Relaxed structures: P4/nmm LaOF(100) on I-42d CdSiAs2(101)

3 cells of LaOF(100) on 2 of CdSiAs2(101), with [001] along [010]; the film is strained by +1.9% and +1.8% in the plane and −1.5% along its normal. The learned potential PET-MAD placed the film on the substrate, for up to three pairs of terminations. DFT then relaxed up to 6 Å on each side of the interface, with the rest of the substrate held and the rest of the film rigid, and the same atoms of each slab alone.

The interface (40 As, 20 Cd, 27 F, 27 La, 27 O and 20 Si atoms), relaxed in r2SCAN+rVV10:
161
Lattice="5.8999 0 0 0 12.4103 0 0 0 57.6" pbc="T T F"
As 0.9 6.639 6.912
Cd 2.827 5.122 7.386
Cd 2.498 8.332 8.187
As 1.248 10.627 8.476
As 4.672 3.935 8.634
Si 0.032 5.946 8.983
As 1.67 1.82 9.396
Si 2.625 12.159 9.557
As 4.634 7.859 9.676
Si 3.009 3.571 10.317
Si 5.855 9.783 10.279
As 1.493 5.361 10.779
As 4.479 11.655 10.801
Cd 0.1 1.312 11.526
Cd 2.928 7.386 11.64
As 1.22 9.309 12.238
As 4.198 3.092 12.281
Cd 0 4.995 12.902
Cd 2.95 11.2 12.902
As 1.475 0.805 13.761
As 4.425 7.01 13.761
Si 2.95 2.593 14.2
Si 0 8.799 14.2
As 1.713 4.495 14.849
As 4.663 10.7 14.849
Si 0 0.192 15.498
Si 2.95 6.397 15.498
As 4.425 1.981 15.937
As 1.475 8.186 15.937
Cd 0 3.996 16.795
Cd 2.95 10.201 16.795
As 4.186 5.898 17.444
As 1.237 12.103 17.444
Cd 2.95 1.594 18.093
Cd 0 7.8 18.093
As 1.475 3.61 18.951
As 4.425 9.815 18.951
Si 2.95 5.398 19.391
Si 0 11.603 19.391
As 4.663 1.095 20.039
As 1.713 7.3 20.039
Si 0 2.997 20.688
Si 2.95 9.202 20.688
As 4.425 4.785 21.127
As 1.475 10.991 21.127
Cd 2.95 0.596 21.986
Cd 0 6.801 21.986
As 1.237 2.497 22.635
As 4.186 8.703 22.635
Cd 2.95 4.399 23.283
Cd 0 10.604 23.283
As 4.425 0.209 24.142
As 1.475 6.415 24.142
Si 0 1.998 24.581
Si 2.95 8.203 24.581
As 4.663 3.9 25.23
As 1.713 10.105 25.23
Si 0 5.802 25.879
Si 2.95 12.007 25.879
As 1.475 1.385 26.318
As 4.425 7.59 26.318
Cd 2.95 3.4 27.176
Cd 0 9.605 27.176
As 1.265 5.342 27.784
As 4.167 11.484 27.856
Cd 0.033 0.93 28.478
Cd 3.066 7.11 28.585
As 4.516 3.01 29.191
As 1.547 9.177 29.342
Si 0.074 4.814 29.728
Si 2.937 11.065 29.839
As 1.647 0.496 30.5
Si 5.595 8.627 30.585
As 4.641 6.541 30.73
Si 3.03 2.418 30.922
As 1.813 4.474 31.295
As 4.222 10.169 31.662
Cd 5.761 12.221 32.432
As 4.118 1.799 32.83
Cd 5.739 3.699 32.769
O 0.641 12.082 34.539
O 0.67 3.874 34.785
La 1.916 5.974 34.844
O 0.759 7.989 34.758
F 3.494 7.96 34.841
La 1.92 9.98 34.799
La 1.884 1.754 34.907
F 3.374 3.968 35.083
F 3.317 12.049 35.131
La 5.24 7.989 36.637
O 0.528 1.739 36.739
La 5.2 3.867 36.714
O 0.601 5.921 36.712
O 0.614 10.087 36.672
La 5.21 12.09 36.663
F 3.504 1.794 36.786
F 3.549 6 36.794
F 3.551 9.963 36.759
O 0.608 3.846 38.733
F 3.53 3.86 38.743
O 0.604 7.998 38.714
La 1.858 10.046 38.747
O 0.599 12.11 38.729
F 3.542 12.107 38.705
La 1.84 1.77 38.763
La 1.858 5.933 38.755
F 3.526 7.99 38.77
O 0.547 1.784 40.732
F 3.522 1.782 40.733
La 5.201 3.841 40.731
O 0.547 5.921 40.732
F 3.522 5.918 40.733
La 5.201 7.978 40.731
O 0.547 10.058 40.732
F 3.522 10.055 40.733
La 5.201 12.115 40.731
La 1.834 1.798 42.731
O 0.584 3.855 42.731
F 3.511 3.852 42.731
La 1.834 5.935 42.731
O 0.584 7.992 42.731
F 3.511 7.988 42.731
La 1.834 10.072 42.731
O 0.584 12.129 42.731
F 3.511 12.125 42.731
O 0.547 1.784 44.73
F 3.522 1.782 44.73
La 5.201 3.841 44.729
O 0.547 5.921 44.73
F 3.522 5.918 44.73
La 5.201 7.978 44.729
O 0.547 10.058 44.73
F 3.522 10.055 44.73
La 5.201 12.115 44.729
La 1.843 1.781 46.69
O 0.594 3.849 46.733
F 3.527 3.847 46.738
La 1.843 5.918 46.69
O 0.594 7.986 46.733
F 3.527 7.984 46.738
La 1.843 10.055 46.69
O 0.594 12.122 46.733
F 3.527 12.12 46.738
F 3.545 1.78 48.729
F 3.545 5.916 48.729
F 3.545 10.053 48.729
O 0.609 1.78 48.75
La 5.253 3.85 48.833
O 0.609 5.917 48.75
La 5.253 7.986 48.833
O 0.609 10.054 48.75
La 5.253 12.123 48.833
La 1.912 1.783 50.61
La 1.912 5.92 50.61
La 1.912 10.057 50.61
O 0.798 3.845 50.682
F 3.561 3.845 50.662
O 0.798 7.982 50.682
F 3.561 7.982 50.662
O 0.798 12.119 50.682
F 3.561 12.119 50.662

The strained slab of P4/nmm LaOF(100) alone (27 F, 27 La and 27 O atoms), relaxed in r2SCAN+rVV10:
81
Lattice="5.8999 0 0 0 12.4103 0 0 0 30.24" pbc="T T F"
O 0.8 3.853 7.171
F 3.536 3.853 7.216
O 0.8 7.99 7.171
F 3.536 7.989 7.217
O 0.8 12.127 7.17
F 3.537 12.127 7.216
La 1.918 1.785 7.281
La 1.918 5.922 7.281
La 1.917 10.059 7.281
La 5.255 3.854 9.026
La 5.255 7.99 9.025
La 5.255 12.127 9.026
O 0.6 1.785 9.111
F 3.548 1.785 9.138
O 0.6 5.922 9.111
F 3.548 5.922 9.138
O 0.6 10.059 9.111
F 3.548 10.058 9.138
O 0.62 3.854 11.119
F 3.546 3.853 11.121
O 0.62 7.99 11.119
F 3.546 7.99 11.121
O 0.62 12.127 11.119
F 3.546 12.127 11.121
La 1.865 1.785 11.158
La 1.865 5.921 11.158
La 1.865 10.058 11.158
O 0.558 1.789 13.121
F 3.533 1.787 13.122
La 5.212 3.846 13.12
O 0.558 5.926 13.121
F 3.533 5.923 13.122
La 5.212 7.983 13.12
O 0.558 10.063 13.121
F 3.533 10.06 13.122
La 5.212 12.12 13.12
La 1.845 1.804 15.12
O 0.596 3.86 15.12
F 3.522 3.857 15.12
La 1.845 5.94 15.12
O 0.596 7.997 15.12
F 3.522 7.993 15.12
La 1.845 10.077 15.12
O 0.596 12.134 15.12
F 3.522 12.13 15.12
O 0.558 1.789 17.119
F 3.533 1.787 17.12
La 5.212 3.846 17.118
O 0.558 5.926 17.119
F 3.533 5.923 17.12
La 5.212 7.983 17.118
O 0.558 10.063 17.119
F 3.533 10.06 17.12
La 5.212 12.12 17.118
La 1.854 1.786 19.079
O 0.605 3.854 19.122
F 3.538 3.852 19.127
La 1.854 5.923 19.079
O 0.605 7.991 19.122
F 3.538 7.989 19.127
La 1.854 10.06 19.079
O 0.605 12.127 19.122
F 3.538 12.125 19.127
O 0.62 1.785 21.14
F 3.556 1.785 21.119
O 0.62 5.922 21.14
F 3.556 5.921 21.119
O 0.62 10.059 21.14
F 3.556 10.058 21.119
La 5.264 3.855 21.222
La 5.264 7.992 21.222
La 5.264 12.128 21.222
La 1.923 1.788 22.999
La 1.923 5.925 22.999
La 1.923 10.062 22.999
O 0.809 3.85 23.072
F 3.572 3.85 23.051
O 0.809 7.987 23.072
F 3.572 7.987 23.051
O 0.809 12.124 23.072
F 3.572 12.124 23.051
